Relaxed surfaces of Ti5Sc3BiO16 (C2/m)

Miller indices refer to the conventional cell with roughly a = 10.2 Å, b = 3.8 Å, c = 32.2 Å, beta = 94.2°. A slab's termination, or an adsorbate's site, needn't be the most stable one. Unless it was free, the lattice is the bulk crystal's, which may come from another functional.

A (001) slab (4 Bi, 64 O, 12 Sc and 20 Ti atoms), relaxed in r2SCAN:
100
Lattice="1.9156 5.107 0 -7.6623 0 0 0 0 44.3329" pbc="T T F"
O -3.828 0.497 6.212
O -0.003 0.495 6.213
Bi -3.837 2.618 6.319
Bi -0.005 2.612 6.299
O -5.761 3.198 7.1
O -1.912 3.196 7.099
Ti -5.752 4.976 7.911
Ti -1.916 4.974 7.907
O -3.834 4.645 8.266
O -0.004 4.658 8.28
O -3.839 1.83 8.43
O -0.004 1.828 8.431
Ti -3.835 3.162 9.779
Ti -0.004 3.159 9.775
O -5.749 3.776 9.791
O -1.919 3.773 9.793
O -3.835 1.841 11.062
O -0.002 1.843 11.064
O -3.834 4.387 11.463
O -0.003 4.387 11.464
Sc -5.75 5.003 11.634
Sc -1.918 5.002 11.634
Sc -3.834 2.794 12.96
Sc -0.002 2.795 12.959
O -5.749 3.398 13.148
O -1.918 3.398 13.148
O -3.831 0.846 13.508
O 0 0.846 13.509
O -3.835 4.022 14.821
O -0.004 4.023 14.821
Ti -5.744 4.647 14.813
Ti -1.913 4.646 14.813
O -3.835 0.883 16.109
O -0.003 0.883 16.11
O -5.752 3.455 16.552
O -1.921 3.455 16.552
Sc -3.838 2.848 16.772
Sc -0.007 2.848 16.772
O -3.826 4.669 17.823
O 0.005 4.669 17.823
Ti -1.982 5.059 17.894
Ti 1.849 5.059 17.893
O -3.859 1.745 18.527
O -0.027 1.745 18.527
O -5.737 4.693 19.77
O -1.906 4.693 19.77
Ti -3.829 1.468 20.453
Ti 0.002 1.468 20.453
O -5.752 1.838 20.59
O -1.921 1.838 20.59
O -3.833 3.27 21.243
O -0.002 3.27 21.243
Ti -5.755 3.639 21.379
Ti -1.924 3.639 21.379
O -3.848 0.415 22.063
O -0.017 0.415 22.063
O -5.726 3.362 23.305
O -1.895 3.362 23.305
Ti -7.601 0.049 23.938
Ti -3.77 0.049 23.938
O -5.758 0.438 24.009
O -1.927 0.438 24.009
Sc -5.746 2.26 25.06
Sc -1.915 2.26 25.06
O -3.832 1.652 25.28
O -0.001 1.652 25.281
O -5.749 4.224 25.723
O -1.918 4.224 25.723
Ti -3.84 0.461 27.019
Ti -0.009 0.461 27.019
O -5.749 1.085 27.011
O -1.918 1.085 27.011
O -5.753 4.261 28.324
O -1.922 4.261 28.323
O -3.835 1.709 28.684
O -0.003 1.709 28.684
Sc -5.75 2.313 28.872
Sc -1.919 2.313 28.873
Sc -3.834 0.104 30.198
Sc -0.004 0.105 30.198
O -5.75 0.721 30.369
O -1.919 0.721 30.368
O -5.749 3.266 30.77
O -1.919 3.265 30.769
O -3.835 1.332 32.04
O -0.003 1.334 32.039
Ti -5.749 1.945 32.053
Ti -1.917 1.948 32.056
O -5.746 3.277 33.402
O -1.917 3.279 33.401
O -5.75 0.46 33.565
O -1.918 0.451 33.554
Ti -3.832 0.132 33.922
Ti -0.005 0.132 33.924
O -3.825 1.91 34.732
O -0.007 1.91 34.733
Bi -5.747 2.49 35.515
Bi -1.917 2.495 35.531
O -5.756 4.609 35.62
O -1.92 4.612 35.62
